Relaxed structures: amorphous SiO2/HfO2 with an oxide layer of 75% Ac and 25% Cs

Each slab has the added oxide between SiO2 below and HfO2 above. Learned potentials melted, quenched and relaxed it. DFT then relaxed only its middle, for up to 12 steps.

A slab (Ac6Cs2Hf24O106Si24), relaxed in r2SCAN:
162
Lattice="10.5 0 0 0 10.5 0 0 0 30" pbc="T T F"
O 0.8 4.905 5.377
O 2.121 7.28 5.361
O 0.813 2.128 5.723
O 10.127 7.461 5.732
O 3.674 9.359 5.666
O 4.831 1.484 5.771
O 3.021 3.514 5.838
Si 0.868 6.426 5.945
O 6.137 9.443 6.002
Si 1.425 3.586 6.126
O 0.05 10.174 6.135
Si 4.831 10.38 6.245
Si 3.241 7.932 6.333
Si 4.372 2.923 6.526
O 5.405 4.219 6.511
O 4.287 6.705 6.517
Si 9.913 8.779 6.686
O 6.742 6.724 6.754
Si 0.687 0.964 6.872
O 8.355 8.876 6.916
Si 6.857 8.357 6.998
Si 5.452 5.758 7.124
Cs 7.495 1.668 7.524
O 2.126 0.716 7.615
O 1.055 6.288 7.563
O 1.073 3.748 7.701
O 4.603 10.493 7.837
O 2.691 8.242 7.85
O 10.264 1.556 8.096
O 4.023 2.496 8.069
O 0.096 8.623 8.148
Si 3.498 0.993 8.467
Si 1.317 7.613 8.453
O 6.269 8.581 8.483
O 5.309 5.519 8.731
Si 0.381 2.865 8.855
O 9.555 3.589 9.54
O 7.99 9.993 9.735
O 6.984 3.401 9.842
O 3.317 1.073 10.022
O 1.427 2.698 10.018
Si 6.105 4.823 10.045
O 1.273 7.516 10.049
Si 6.604 9.161 9.953
O 0.107 9.958 10.327
O 5.3 9.903 10.468
Si 8.44 3.082 10.643
O 7.341 5.719 10.567
O 8.854 1.516 10.787
O 2.761 9.347 10.85
Si 9.136 10.435 10.831
Si 1.241 8.935 10.931
Si 2.335 1.86 11.089
O 4.963 4.642 11.142
O 6.964 8.113 11.075
Si 4.198 9.427 11.629
Si 7.63 6.81 11.741
O 9.241 7.117 11.8
O 3.308 2.846 11.923
O 1.485 1.025 12.103
O 8.35 3.553 12.195
O 4.516 8.031 12.312
O 8.903 9.71 12.28
Si 4.637 3.639 12.412
O 0.791 8.59 12.442
O 5.934 2.651 12.605
O 4.355 0.034 12.783
Si 9.713 8.343 12.791
O 7.082 6.692 13.215
Si 7.327 2.984 13.422
Cs 2.372 6.41 13.711
O 4.274 4.344 13.774
O 7.875 1.629 14.145
Ac 6.116 9.078 14.061
Ac 2.709 0.866 14.327
O 9.55 8.027 14.324
O 7.114 4.062 14.563
Ac 8.156 6.076 15.426
O 4.204 9.367 15.634
O 7.81 9.983 15.642
Si 8.022 1.093 15.757
O 6.245 7.552 15.946
O 1.555 10.326 16.044
Ac 4.903 4.058 16.145
O 3.486 2.178 16.206
Ac 10.111 9.239 16.514
O 9.432 1.283 16.563
O 6.717 1.621 16.694
O 3.71 6.25 17.017
Hf 4.642 8.08 17.013
O 6.771 5.203 17.13
O 9.889 6.711 17.125
Ac 2.986 0.703 18.001
Hf 6.772 0.602 18.419
O 5.294 9.632 18.372
O 0.949 2.279 18.57
O 2.997 8.298 18.57
O 8.552 9.849 18.643
O 0.949 9.98 18.716
O 4.753 4.514 18.811
O 8.599 4.539 18.795
O 1.438 5.187 18.88
Hf 10.025 5.99 18.931
Hf 6.679 5.553 18.99
Hf 3.295 6.091 19.072
Hf 10.095 0.94 19.212
O 5.301 7.067 19.187
O 5.445 1.743 19.271
O 8.168 1.77 19.363
O 8.043 6.97 19.537
O 10.449 7.612 20.031
O 2.994 2.215 20.184
Hf 1.406 3.445 20.203
Hf 1.617 8.748 20.246
Hf 4.737 8.735 20.264
Hf 8.555 8.72 20.32
Hf 4.672 3.215 20.363
Hf 8.609 3.398 20.421
O 6.687 4.33 20.714
O 3.123 7.35 20.734
O 6.673 9.599 20.716
O 10.275 2.221 20.768
O 3.169 4.689 20.792
O 10.171 4.759 20.802
O 3.225 10.006 20.758
O 10.133 10.031 20.843
O 1.434 3.498 22.439
O 4.931 3.5 22.441
O 8.433 3.495 22.444
O 1.433 8.747 22.455
O 4.932 8.748 22.456
O 8.432 8.744 22.454
O 1.434 0.773 22.643
O 4.936 0.773 22.645
O 8.434 0.767 22.648
O 1.433 6.025 22.64
O 4.938 6.025 22.645
O 8.435 6.023 22.641
Hf 3.184 4.913 22.925
Hf 6.686 4.91 22.929
Hf 10.184 4.91 22.925
Hf 3.184 10.16 22.939
Hf 6.683 10.158 22.941
Hf 10.185 10.158 22.939
Hf 1.435 2.249 24.025
Hf 4.934 2.248 24.026
Hf 8.435 2.244 24.027
Hf 1.434 7.492 24.035
Hf 4.936 7.494 24.036
Hf 8.436 7.491 24.035
O 3.18 3.541 24.396
O 6.68 3.537 24.398
O 10.187 3.539 24.396
O 3.183 8.786 24.411
O 6.679 8.785 24.412
O 10.184 8.786 24.411
O 3.185 1.102 24.456
O 6.684 1.099 24.461
O 10.185 1.1 24.457
O 3.184 6.346 24.455
O 6.69 6.344 24.459
O 10.184 6.345 24.456

A slab (Ac6Cs2Hf24O106Si24), relaxed in r2SCAN:
162
Lattice="10.5 0 0 0 10.5 0 0 0 30" pbc="T T F"
O 8.537 1.519 5.208
O 7.627 9.33 5.245
O 7.318 6.586 5.31
O 9.685 7.836 5.44
O 8.149 4.062 5.483
O 0.241 3.421 5.551
O 1.026 5.926 5.714
Si 7.677 0.293 5.939
Si 9.214 2.897 5.867
O 5.529 4.662 5.855
Si 8.112 7.9 5.875
Si 7.079 5.138 6.045
O 2.837 4.144 6.102
Si 0.442 7.311 6.293
O 6.146 0.677 6.372
Si 1.261 4.443 6.352
O 1.574 8.473 6.559
Si 4.309 4.074 6.781
O 4.557 2.524 7.093
O 8.451 0.153 7.357
O 9.367 2.627 7.465
O 7.882 7.853 7.496
O 7.405 5.312 7.636
Si 5.653 1.527 7.692
O 10.353 6.924 7.744
O 3.285 7.091 7.857
Si 2.449 8.462 7.942
O 0.984 4.418 7.972
Si 8.473 1.536 8.225
O 4.376 4.827 8.215
O 7.002 2.208 8.295
O 3.362 9.729 8.29
Si 7.291 6.694 8.485
O 5.745 7.101 8.633
Si 4.351 6.326 8.791
O 5.321 0.585 8.953
O 1.385 8.519 9.1
Si 10.005 6.888 9.396
Si 0.452 4.129 9.494
O 8.405 6.559 9.629
Si 4.056 10.364 9.6
O 8.939 1.27 9.738
O 9.413 3.772 9.908
O 0.475 5.704 10.046
O 1.287 2.843 10.091
O 3.177 1.052 10.23
O 3.85 6.579 10.333
O 10.09 8.116 10.546
Si 0.936 9.024 10.545
O 0.833 0.119 10.702
O 4.355 9.187 10.675
Si 8.843 2.524 10.775
Si 1.76 1.481 10.886
Si 3.678 7.871 11.406
O 7.385 2.739 11.504
O 2.045 8.331 11.537
O 9.566 2.21 12.205
O 2.011 1.716 12.444
Cs 5.215 4.495 12.436
O 1.288 4.236 12.752
O 4.096 7.413 12.837
Si 8.087 2.33 13.017
Ac 0.762 6.46 13.051
O 8.976 6.506 13.059
O 7.556 0.853 13.422
Si 1.718 2.922 13.536
O 7.843 8.832 13.672
Si 8.011 7.253 14.098
O 7.833 3.369 14.159
O 6.643 6.409 14.32
O 2.995 3.141 14.486
Si 8.16 10.221 14.456
O 9.786 0.017 14.565
O 0.505 2.388 14.579
Cs 4.783 0.615 14.896
O 1.92 6.894 15.035
Ac 4.481 6.847 15.406
Si 0.173 1.028 15.452
O 8.715 7.206 15.582
O 1.666 0.404 15.74
O 7.559 10.286 15.914
Ac 8.018 4.879 16.122
O 0.184 5.083 16.486
Ac 1.861 3.325 16.725
O 5.611 5.07 16.8
O 10.142 1.51 16.93
Hf 1.273 6.683 16.917
O 5.714 8.305 16.936
O 0.373 8.547 17.112
O 2.982 5.465 17.266
O 3.046 8.143 17.259
Hf 1.904 9.792 17.37
Ac 8.323 8.602 17.58
O 3.778 0.137 17.918
O 8.468 5.979 18.276
O 3.558 3.002 18.486
Hf 4.608 4.938 18.495
Hf 4.652 8.636 18.526
O 1.078 0.215 18.931
O 0.567 3.433 18.915
O 0.681 6.517 18.996
O 5.887 3.294 19.101
O 5.921 10.176 19.133
Hf 4.758 1.432 19.237
Hf 10.004 1.605 19.153
O 5.446 6.782 19.152
O 8.584 0.312 19.543
Hf 9.721 5.038 19.495
O 8.676 3.12 19.583
O 2.881 8.631 19.93
O 3.173 5.586 20.056
O 7.994 8.28 20.111
O 3.386 1.08 20.596
Ac 2.291 3.396 20.627
Hf 1.766 6.894 20.621
Hf 7.039 3.48 20.735
Hf 6.793 6.782 20.703
Hf 7.144 10.041 20.727
Hf 1.811 10.204 20.771
O 8.213 5.262 20.862
O 0.471 1.423 21.081
O 6.123 1.532 21.053
O 5.708 4.972 21.218
O 0.528 5.201 21.205
O 5.755 8.536 21.272
O 0.65 8.595 21.268
O 1.711 3.286 22.876
O 6.958 3.291 22.855
O 1.709 6.791 22.878
O 6.956 6.795 22.857
O 1.71 10.293 22.877
O 6.956 10.302 22.853
O 4.429 3.293 23.059
O 9.683 3.288 23.063
O 4.427 6.795 23.055
O 9.684 6.792 23.066
O 4.427 10.294 23.057
O 9.683 10.29 23.061
Hf 5.546 1.544 23.338
Hf 5.545 5.044 23.338
Hf 5.544 8.546 23.336
Hf 0.301 1.54 23.358
Hf 0.298 5.039 23.36
Hf 0.299 8.542 23.36
Hf 8.206 3.289 24.444
Hf 8.207 6.792 24.445
Hf 8.207 10.293 24.442
Hf 2.965 3.29 24.457
Hf 2.966 6.792 24.458
Hf 2.965 10.292 24.458
O 1.67 1.544 24.835
O 6.914 1.548 24.814
O 1.669 5.041 24.834
O 6.913 5.046 24.812
O 1.67 8.543 24.835
O 6.914 8.551 24.807
O 4.114 1.541 24.875
O 9.356 1.538 24.876
O 4.113 5.043 24.873
O 9.352 5.039 24.876
O 4.114 8.542 24.874
O 9.354 8.543 24.878

A slab (Ac6Cs2Hf24O106Si24), relaxed in r2SCAN:
162
Lattice="10.5 0 0 0 10.5 0 0 0 30" pbc="T T F"
O 0.289 7.352 5.408
O 8.168 8.371 5.407
O 5.524 9.154 5.538
O 7.539 0.433 5.566
O 8.546 5.795 5.616
O 2.95 8.216 5.613
O 7.878 3.098 5.942
Si 9.219 7.242 5.941
Si 7.068 9.426 6.008
O 3.415 0.221 6.268
O 9.895 1.526 6.335
O 10.325 4.081 6.313
Si 1.636 7.568 6.334
Si 4.06 9.236 6.267
Si 8.265 1.59 6.443
Si 8.732 4.411 6.435
O 1.94 2.366 6.462
Si 0.412 2.685 6.878
O 2.099 6.208 7.107
Si 2.875 1.327 7.312
O 1.203 8.597 7.524
O 9.375 7.399 7.558
O 7.112 9.356 7.64
O 4.313 8.902 7.819
O 7.849 1.303 8.022
O 4.19 2.051 7.958
O 8.316 4.594 7.978
O 6.356 6.779 8.149
Si 10.303 8.498 8.322
O 9.588 9.929 8.272
O 1.874 0.763 8.502
O 0.317 2.795 8.507
O 5.764 4.244 8.507
O 3.12 4.274 8.532
Si 2.657 5.803 8.582
Si 8.041 10.284 8.608
Si 6.948 5.316 8.719
Si 5.106 7.748 8.691
Si 4.426 3.384 8.861
O 3.954 6.67 9.038
Si 0.953 1.687 9.538
O 1.376 5.815 9.545
O 0.104 8.012 9.898
O 5.438 8.584 10.017
O 7.648 10.162 10.13
O 7.054 5.612 10.336
O 0.072 0.744 10.447
O 4.728 2.923 10.369
O 1.964 2.422 10.649
Si 0.402 6.506 10.604
O 9.663 5.796 11.206
O 3.448 5.04 11.355
Si 5.059 8.604 11.6
Si 4.474 3.817 11.655
Si 7.538 10.301 11.719
Si 6.52 5.884 11.847
Ac 1.229 9.674 11.84
O 1.441 6.691 11.979
O 5.402 7.055 12.007
O 3.62 9.112 12.053
O 7.581 1.345 12.199
Si 2.062 2.582 12.261
O 5.779 4.448 12.321
O 6.129 9.676 12.254
O 8.746 9.446 12.387
Si 2.373 5.431 12.509
O 1.388 4.06 12.613
O 3.696 2.824 12.677
O 1.815 1.287 13.144
O 7.449 6.041 13.126
Ac 9.632 5.333 13.653
Si 7.794 1.832 13.754
O 8.618 3.18 13.944
O 3.051 5.558 13.944
O 0.255 9.472 13.94
Si 9.155 9.533 14.006
O 6.317 2.065 14.441
O 8.53 0.514 14.469
Ac 4.192 1.072 14.55
O 8.591 8.338 14.887
Ac 6.101 4.947 15.072
O 0.58 4.746 15.559
O 3.452 3.008 15.684
Hf 2.493 5.007 15.881
O 8.179 5.271 16.06
O 5.679 7.219 16.114
O 2.653 6.919 16.34
Cs 1.27 9.782 16.531
O 4.337 5.02 16.964
O 4.8 0.952 17.084
Ac 7.94 7.68 17.073
Cs 7.578 1.251 17.203
Ac 9.839 4.109 17.448
Hf 4.263 7.013 17.461
Hf 3.977 2.846 17.698
O 2.051 4.16 17.908
O 9.325 9.525 17.851
O 5.816 3.428 18.35
O 2.752 1.188 18.413
O 3.255 8.824 18.398
O 9.594 6.222 18.459
O 6.137 9.122 18.681
O 9.943 1.573 18.758
Hf 4.495 10.263 18.813
O 6.044 6.398 18.876
O 2.935 6.467 19.094
Hf 9.674 10.048 19.662
O 3.679 3.17 19.789
O 8.155 3.677 19.797
Hf 6.242 4.606 19.883
Hf 2.44 4.705 19.888
O 0.571 8.482 20.023
O 8.339 8.469 20.181
Hf 2.394 1.65 20.286
Hf 9.683 6.908 20.268
Hf 6.357 7.801 20.334
Hf 2.562 7.906 20.32
Hf 9.506 2.434 20.445
O 0.986 3.278 20.381
O 4.112 0.533 20.637
O 8.33 0.711 20.707
O 4.469 8.402 20.653
O 0.793 0.525 20.795
O 4.517 5.326 20.82
O 1.013 5.993 20.794
O 7.742 6.026 20.784
O 2.675 1.864 22.416
O 6.171 1.861 22.415
O 9.674 1.859 22.415
O 2.667 7.112 22.41
O 6.174 7.109 22.412
O 9.676 7.109 22.412
O 2.672 4.586 22.606
O 6.174 4.584 22.606
O 9.674 4.581 22.602
O 2.674 9.838 22.607
O 6.173 9.834 22.604
O 9.674 9.833 22.603
Hf 0.924 0.454 22.898
Hf 4.424 0.454 22.898
Hf 7.924 0.451 22.897
Hf 0.922 5.703 22.894
Hf 4.423 5.701 22.894
Hf 7.925 5.701 22.895
Hf 2.673 3.118 23.999
Hf 6.173 3.116 23.997
Hf 9.674 3.117 23.997
Hf 2.672 8.366 23.995
Hf 6.173 8.366 23.994
Hf 9.674 8.366 23.995
O 0.924 1.826 24.37
O 4.424 1.827 24.371
O 7.923 1.825 24.366
O 0.921 4.268 24.424
O 4.423 4.268 24.424
O 7.925 4.267 24.425
O 0.923 7.075 24.368
O 4.419 7.076 24.362
O 7.925 7.075 24.364
O 0.922 9.517 24.424
O 4.424 9.516 24.424
O 7.923 9.516 24.423

A slab (Ac6Cs2Hf24O106Si24), relaxed in r2SCAN:
162
Lattice="10.5 0 0 0 10.5 0 0 0 30" pbc="T T F"
O 8.62 4.161 5.138
O 5.714 4.137 5.331
O 0.747 5.16 5.296
O 2.702 7.331 5.424
O 5.277 7.773 5.61
O 7.341 6.293 5.747
O 3.892 2.138 5.758
Si 7.195 4.681 5.809
O 3.81 9.864 5.935
Si 10.064 4.243 5.958
O 3.202 4.806 6.046
Si 2.022 5.938 6.013
Si 4.367 3.67 6.181
Si 3.845 8.242 6.178
O 0.061 2.708 6.307
O 7.486 8.92 6.396
Si 6.628 7.547 6.464
O 9.301 0.423 6.576
Si 3.911 0.792 6.716
Si 8.727 9.537 7.227
O 7.202 4.192 7.346
O 9.757 8.275 7.31
Si 9.943 1.676 7.431
O 9.688 4.899 7.409
O 1.394 6.51 7.396
O 2.667 0.768 7.727
O 5.21 1.019 7.712
O 4.679 3.568 7.77
O 3.847 7.892 7.782
O 6.277 7.185 8.031
Si 0.535 7.675 8.116
Si 8.517 4.153 8.266
O 8.979 2.593 8.383
O 1.433 8.998 8.36
O 0.371 0.977 8.563
Si 5.148 2.332 8.699
O 8.257 10.079 8.678
Si 1.675 0.043 8.764
Si 4.896 7.31 8.889
O 4.181 5.974 9.447
O 6.526 2.345 9.62
O 0.113 7.221 9.577
O 8.586 4.875 9.701
O 5.103 8.503 9.946
O 4.243 1.973 10.034
O 1.98 4.144 10.136
O 2.014 0.157 10.32
Si 8.48 10.093 10.289
Si 3.103 5.221 10.495
O 9.241 0.756 10.944
Si 5.64 1.781 10.921
Si 0.789 7.124 11.046
O 2.275 6.52 11.122
O 8.18 8.762 11.102
O 5.92 0.174 11.175
Si 8.809 5.289 11.288
Ac 0.406 2.649 11.439
Si 5.127 9.23 11.372
O 4.143 4.652 11.583
O 7.547 6.277 11.614
O 10.145 6.225 11.743
O 1.018 8.618 11.704
Si 2.091 9.841 11.734
O 3.634 9.412 11.956
O 9.08 3.938 12.089
O 5.771 2.658 12.242
Si 7.531 7.763 12.309
O 5.968 8.305 12.38
O 1.657 0.462 12.796
O 3.288 2.527 12.845
Si 4.522 3.629 12.788
Si 2.295 1.639 13.84
O 8.018 7.694 13.799
O 1.009 2.623 14.014
O 4.907 4.5 14.032
Cs 0.962 5.753 14.653
O 2.953 0.991 15.113
Ac 5.993 6.318 15.116
O 5.9 2.192 15.948
O 4.49 7.796 15.933
Cs 9.264 8.709 16.316
Ac 5.016 10.391 16.436
O 3.365 4.281 16.611
Ac 1.531 2.625 16.868
O 10.112 4.215 16.878
Ac 8.187 2.535 17.012
O 6.475 4.86 16.976
O 10.278 0.875 17.222
Hf 5.006 3.343 17.262
O 7.152 0.231 17.411
O 0.824 6.734 17.42
O 3.644 1.559 17.764
Ac 3.274 6.382 17.936
Hf 10.265 5.502 18.468
O 5.514 7.274 18.713
O 6.037 2.282 18.776
O 8.544 6.781 18.756
O 8.397 4.231 18.946
O 1.533 4.492 18.934
O 1.666 9.576 18.98
Hf 10.366 0.23 19.092
O 4.967 4.569 19.052
O 8.695 9.509 19.142
O 5.01 10.001 19.106
Hf 6.802 5.731 19.16
Hf 6.987 0.437 19.447
O 8.861 1.592 19.443
Hf 3.172 0.476 19.475
O 1.302 1.675 19.499
O 3.29 7.335 20.22
O 0.055 7.069 20.341
Hf 8.704 8.062 20.512
Hf 5.169 8.301 20.456
O 3.547 2.005 20.631
Hf 5.198 3.191 20.587
Hf 1.8 3.393 20.595
Hf 8.456 3.158 20.651
Hf 1.599 8.314 20.663
O 6.902 7.077 20.767
O 6.835 1.869 21.017
O 10.345 4.03 21.014
O 6.859 4.485 20.996
O 6.849 9.586 21
O 3.41 4.437 21.139
O 3.338 9.713 21.101
O 10.441 9.672 21.055
O 1.633 3.221 22.714
O 5.132 3.226 22.712
O 8.64 3.221 22.714
O 1.637 8.47 22.722
O 5.135 8.474 22.719
O 8.645 8.469 22.723
O 1.632 0.498 22.917
O 5.134 0.5 22.911
O 8.637 0.496 22.916
O 1.635 5.748 22.915
O 8.637 5.749 22.911
O 5.136 5.752 22.907
Hf 3.386 4.638 23.195
Hf 6.885 4.639 23.195
Hf 10.386 4.636 23.2
Hf 3.383 9.886 23.204
Hf 6.884 9.887 23.203
Hf 10.386 9.884 23.208
Hf 1.633 1.975 24.302
Hf 5.133 1.976 24.296
Hf 8.634 1.973 24.3
Hf 1.636 7.221 24.306
Hf 5.138 7.222 24.302
Hf 8.639 7.22 24.305
O 3.384 0.83 24.726
O 6.882 0.829 24.724
O 10.383 0.828 24.73
O 3.383 3.271 24.67
O 6.882 3.269 24.666
O 10.384 3.269 24.675
O 3.389 6.075 24.723
O 6.886 6.076 24.722
O 10.385 6.074 24.727
O 3.384 8.518 24.678
O 6.887 8.518 24.675
O 10.389 8.516 24.684

A slab (Ac6Cs2Hf24O106Si24), relaxed in r2SCAN:
162
Lattice="10.5 0 0 0 10.5 0 0 0 30" pbc="T T F"
O 6.755 5.609 5.289
O 3.919 6.022 5.279
O 9.316 6.219 5.296
O 10.026 8.776 5.295
O 8.464 3.611 5.463
O 1.366 6.71 5.462
O 8.96 0.891 5.678
Si 8.218 5.173 5.862
Si 10.4 7.28 5.863
O 2.693 2.35 5.976
O 5.055 3.831 6.03
Si 5.292 5.45 5.962
O 0.951 0.298 6.143
Si 9.948 10.167 6.146
Si 2.692 6.386 6.313
Si 8.991 2.382 6.382
Si 4.161 2.634 6.647
O 4.995 1.237 6.67
Si 1.38 1.749 6.741
O 0.071 2.704 6.655
O 3.12 7.67 7.207
O 5.401 6.365 7.329
O 5.299 9.043 7.281
O 2.547 5.173 7.406
O 8.339 5.241 7.481
O 10.437 7.407 7.494
O 9.418 9.768 7.644
O 8.08 2.36 7.736
Si 5.199 0.071 7.796
Si 4.609 7.704 7.864
O 3.86 3.095 8.17
O 1.715 1.569 8.305
O 6.625 0.3 8.504
Si 9.597 8.398 8.494
Si 3.162 4.442 8.734
O 3.906 0.121 8.775
O 8.208 7.57 8.763
Si 8.342 5.941 8.922
Si 7.584 1.482 8.964
Si 2.868 1.216 9.481
O 1.771 4.151 9.512
O 4.578 7.769 9.481
O 9.687 5.187 9.589
O 4.102 5.288 9.676
O 7.072 5.382 9.731
O 10.311 8.775 9.845
O 7.91 1.811 10.405
O 3.817 2.156 10.432
Si 0.433 4.444 10.368
O 1.851 0.656 10.618
Si 4.285 6.614 10.596
O 0.112 2.894 10.953
O 5.762 3.688 11.317
Si 6.56 5.111 11.259
O 0.766 5.587 11.488
O 3.032 6.995 11.507
Si 10.089 9.036 11.46
O 10.082 0.197 11.62
Si 0.739 1.385 11.573
O 5.533 6.35 11.571
Si 4.36 2.939 11.793
O 0.972 8.335 12.039
O 8.882 8.263 12.1
Si 1.58 6.817 12.225
O 7.791 5.062 12.256
O 3.282 3.899 12.424
Ac 8.473 2.7 12.783
O 4.831 1.764 12.855
O 1.155 1.699 13.061
Cs 3.464 9.744 13.09
O 7.172 0.868 13.828
O 1.455 6.469 13.774
Ac 9.192 6.472 13.802
O 9.896 4.165 13.915
Si 5.9 1.768 14.129
O 6.426 3.3 14.313
Ac 1.708 3.842 14.332
O 5.093 1.387 15.506
O 3.307 5.117 15.616
O 9.255 8.142 15.588
O 3.314 9.598 16.1
Ac 5.197 4.068 16.294
Cs 8.643 0.413 16.393
O 8.817 5.404 16.444
Ac 3.132 7.246 16.643
O 2.755 2.378 16.751
Hf 3.866 0.705 16.975
O 5.452 6.253 16.977
O 0.018 3.253 17.097
Hf 9.333 7.306 17.257
Si 9.221 4.179 17.43
O 0.782 6.658 17.359
O 7.836 3.355 17.859
O 7.545 7.673 18.232
Hf 1.604 2.62 18.383
O 2.562 0.562 18.605
O 5.084 1.263 18.606
O 9.964 8.764 18.644
O 2.279 4.581 18.767
O 9.772 4.993 18.793
O 4.655 7.966 18.835
Hf 6.006 6.492 18.859
O 0.154 1.219 18.96
O 5.315 4.394 18.997
O 2.033 8.032 19.157
Hf 1.115 6.17 19.318
Hf 6.572 2.518 19.359
Hf 1.032 9.829 19.423
O 7.737 0.801 19.577
O 2.764 2.638 20.191
O 7.578 6.177 20.29
Hf 3.904 0.893 20.44
Hf 3.784 4.446 20.415
Ac 8.027 8.745 20.369
Hf 9.378 1.509 20.532
Hf 8.932 4.86 20.649
Hf 3.648 8.019 20.551
O 7.927 3.095 20.682
O 2.654 6.162 20.692
O 2.562 9.877 20.843
O 5.204 2.705 20.949
O 10.395 6.327 20.941
O 5.096 6.434 20.904
O 10.462 3.125 20.964
O 5.213 9.852 20.968
O 10.222 10.088 20.969
O 3.973 1.166 22.625
O 9.224 1.171 22.623
O 3.977 4.667 22.625
O 9.227 4.672 22.624
O 3.979 8.172 22.628
O 9.23 8.164 22.626
O 1.248 1.166 22.819
O 6.498 1.167 22.822
O 1.252 4.667 22.821
O 6.502 4.668 22.82
O 1.257 8.166 22.819
O 6.504 8.165 22.821
Hf 0.134 2.917 23.106
Hf 5.384 2.917 23.109
Hf 0.136 6.417 23.11
Hf 5.388 6.416 23.11
Hf 0.137 9.915 23.106
Hf 5.385 9.915 23.11
Hf 2.72 1.165 24.208
Hf 7.969 1.167 24.207
Hf 2.72 4.664 24.209
Hf 7.971 4.667 24.209
Hf 2.723 8.165 24.211
Hf 7.973 8.165 24.209
O 1.571 2.914 24.635
O 4.011 2.916 24.578
O 6.821 2.918 24.636
O 9.261 2.919 24.575
O 1.573 6.416 24.639
O 4.014 6.414 24.579
O 6.824 6.416 24.638
O 9.265 6.416 24.581
O 1.572 9.914 24.635
O 4.014 9.917 24.583
O 6.823 9.915 24.636
O 9.263 9.918 24.574

A slab (Ac6Cs2Hf24O106Si24), relaxed in r2SCAN:
162
Lattice="10.5 0 0 0 10.5 0 0 0 30" pbc="T T F"
O 10.09 9.16 5.226
O 9.346 1.275 5.31
O 10.116 6.56 5.295
O 9.196 4.045 5.441
O 2.081 8.043 5.535
Si 0.441 7.893 5.807
O 7.469 5.895 5.976
Si 9.2 10.285 6.001
Si 9.087 5.543 6.086
O 4.703 9.292 6.125
O 7.614 9.796 6.098
Si 9.341 2.633 6.23
O 5.853 1.203 6.292
O 4.55 5.86 6.282
Si 3.198 8.731 6.607
Si 6.062 10.117 6.637
Si 6.083 5.442 6.749
O 5.995 3.833 6.753
O 0.166 2.857 7.132
Si 6.465 2.39 7.235
O 8.076 2.392 7.21
O 2.293 9.936 7.201
O 0.282 7.858 7.448
O 10.027 10.475 7.407
O 1.754 5.787 7.55
Si 3.392 6.002 7.483
O 9.614 5.577 7.663
O 3.493 7.612 7.76
Si 1.002 10.329 8.101
O 6.267 6.156 8.192
Si 0.398 6.431 8.259
O 6.15 9.936 8.253
O 3.85 4.76 8.453
O 1.461 1.271 8.682
Si 0.568 2.601 8.674
O 6.029 2.026 8.752
O 1.426 3.817 9.236
Si 6.371 0.577 9.422
O 9.738 2.565 9.548
O 0.94 9.423 9.489
Si 2.98 4.116 9.635
Si 6.245 6.346 9.828
O 0.381 6.35 9.864
O 7.853 0.792 10.028
O 3.573 2.841 10.3
O 7.743 5.853 10.297
O 5.787 7.86 10.317
O 3.397 9.148 10.303
O 2.766 5.453 10.576
O 5.546 0.01 10.698
Si 8.819 1.926 10.675
O 5.302 5.383 10.754
Si 1.855 9.21 10.808
Si 4.865 9.049 10.977
Si 1.438 6.147 11.105
O 7.941 3.222 11.27
O 1.661 7.709 11.522
Si 8.03 4.858 11.557
O 9.624 1.204 11.833
O 1.546 10.157 12.078
O 9.433 5.166 12.2
Si 5.397 4.908 12.323
O 5.274 3.335 12.504
O 1.279 5.317 12.524
Ac 2.959 2.623 12.562
O 4.604 8.947 12.595
O 6.952 5.24 12.726
O 4.314 5.605 13.32
Hf 0.153 0.497 13.497
Si 10.394 5.373 13.506
O 4.428 1.03 13.631
Ac 6.916 1.857 13.635
Si 4.84 9.979 13.931
O 10.386 6.847 14.092
Ac 2.128 7.958 14.089
O 1.526 1.585 14.186
O 6.41 10.055 14.229
O 9.259 1.534 14.377
O 10.234 4.206 14.6
O 3.397 3.559 14.859
Si 3.93 5.088 14.917
O 0.365 9.648 15.021
O 3.778 9.51 15.057
Cs 7.324 7.416 15.225
O 2.845 6.166 15.368
O 7.49 3.217 15.594
O 5.305 5.152 15.754
Hf 9.421 2.837 15.957
Ac 3.018 1.446 16.18
O 8.473 0.925 16.725
Cs 0.419 6.438 16.902
Hf 10.106 10.134 16.866
O 0.486 1.669 16.966
Hf 6.338 4.089 17.071
O 5.258 2.111 17.285
O 8.99 8.675 17.322
O 9.915 3.946 17.624
O 7.646 5.424 17.577
Hf 6.889 0.931 17.989
O 2.499 3.078 18.233
O 1.103 9.689 18.192
O 5.812 9.802 18.367
O 7.642 2.886 18.586
Hf 0.604 2.771 18.704
O 5.179 4.346 18.725
O 8.288 0.462 19.413
Hf 4.187 2.661 19.367
Hf 8.379 4.938 19.4
O 3.321 0.8 19.5
O 9.856 6.236 19.584
Ac 8.424 8.396 19.678
O 3.839 6.655 19.836
O 0.444 1.332 20.012
O 5.862 1.444 19.982
O 7.01 6.311 20.04
Hf 1.55 10.247 20.088
Hf 4.994 10.056 20.191
O 9.688 3.474 20.322
Hf 5.222 5.496 20.384
Ac 1.611 6.754 20.436
Hf 8.125 2.115 20.488
O 3.595 3.866 20.807
O 0.148 8.886 20.788
O 3.19 9.097 20.819
O 6.95 3.791 20.869
O 6.55 9.099 20.926
O 1.536 5.219 22.467
O 5.052 5.215 22.469
O 8.54 5.221 22.47
O 1.541 10.471 22.47
O 5.052 10.466 22.474
O 8.552 10.47 22.472
O 1.541 2.695 22.661
O 5.044 2.689 22.658
O 8.542 2.694 22.663
O 1.547 7.945 22.656
O 5.049 7.942 22.662
O 8.548 7.944 22.667
Hf 3.293 3.809 22.948
Hf 6.793 3.812 22.953
Hf 10.29 3.813 22.951
Hf 3.297 9.061 22.953
Hf 6.8 9.061 22.956
Hf 10.297 9.065 22.954
Hf 1.543 6.479 24.047
Hf 1.542 1.228 24.052
Hf 5.045 1.228 24.053
Hf 8.544 1.228 24.053
Hf 5.046 6.475 24.05
Hf 8.546 6.475 24.054
O 3.294 5.186 24.413
O 6.795 5.186 24.426
O 10.291 5.187 24.422
O 3.294 10.436 24.421
O 6.801 10.437 24.425
O 10.297 10.437 24.427
O 3.293 2.377 24.478
O 6.79 2.379 24.482
O 10.292 2.379 24.48
O 3.294 7.626 24.478
O 6.794 7.627 24.484
O 10.3 7.628 24.48
